Relaxed crystal structures

Cu4Ti3O8 (R-3m), relaxed in r2SCAN+U:
{"group": "R-3m", "cell": {"a": 5.995, "c": 17.132}, "sites": [["Cu", "3a", 0, 0, 0], ["Cu", "9e", 0.5, 0, 0], ["Ti", "9d", 0.5, 0, 0.5], ["O", "6c", 0, 0, 0.1065], ["O", "18h", 0.5152, 0.4848, 0.1071]]}

Cu4Ti3O8 (R32), relaxed in r2SCAN+U:
{"group": "R32", "cell": {"a": 5.977, "c": 17.196}, "sites": [["Cu", "3a", 0, 0, 0], ["Cu", "9d", 0.5116, 0, 0], ["Ti", "9e", 0.4582, 0, 0.5], ["O", "6c", 0, 0, 0.1071], ["O", "18f", 0.5023, 0.4753, 0.1066]]}

CuTiO3 (C2/m), relaxed in r2SCAN+U:
{"group": "C2/m", "cell": {"a": 9.492, "b": 3.795, "c": 6.504, "beta": 94.63}, "sites": [["Cu", "4i", 0.6691, 0, 0.6097], ["Ti", "4i", 0.3551, 0, 0.9023], ["O", "4i", 0.8179, 0, 0.9214], ["O", "4i", 0.5335, 0, 0.8154], ["O", "4i", 0.2313, 0, 0.6379]]}

MgTiO3 (C2/m), relaxed in r2SCAN+U:
{"group": "C2/m", "cell": {"a": 4.887, "b": 9.319, "c": 4.928, "beta": 105.14}, "sites": [["Mg", "4g", 0, 0.1511, 0], ["Ti", "4h", 0, 0.3436, 0.5], ["O", "4i", 0.2753, 0, 0.2707], ["O", "8j", 0.2477, 0.2988, 0.2617]]}

CuTiO3 (P21/c), relaxed in r2SCAN+U:
{"group": "P2_1/c", "cell": {"a": 8.995, "b": 4.929, "c": 5.369, "beta": 120.58}, "sites": [["Ti", "4e", 0.1591, 0.017, 0.4552], ["Cu", "4e", 0.3647, -0.0122, 0.081], ["O", "4e", 0.0607, 0.1889, 0.6962], ["O", "4e", 0.2536, 0.6978, 0.7765], ["O", "4e", 0.3738, 0.1612, 0.7468]]}

CuHfO3 (P21/c), relaxed in r2SCAN+U:
{"group": "P2_1/c", "cell": {"a": 7.73, "b": 5.365, "c": 5.262, "beta": 93.68}, "sites": [["Hf", "4e", 0.1432, 0.9523, 0.7564], ["Cu", "4e", 0.4218, 1.0478, 0.2337], ["O", "4e", 0.0366, 0.2375, 0.9972], ["O", "4e", 0.2727, 0.6546, 0.9335], ["O", "4e", 0.374, 0.1364, 0.8633]]}

CuTiO3 (P-1), relaxed in HSEsol:
{"group": "P-1", "cell": {"a": 5.217, "b": 5.818, "c": 5.545, "alpha": 50.56, "beta": 55.88, "gamma": 55.94}, "sites": [["Cu", "2i", 0.3455, 0.3545, 0.3527], ["Ti", "2i", 0.1542, 0.1467, 0.145], ["O", "2i", 0.5814, 0.8922, 0.2334], ["O", "2i", 0.9977, 0.1884, 0.5532], ["O", "2i", 0.2477, 0.5457, 0.9536]]}
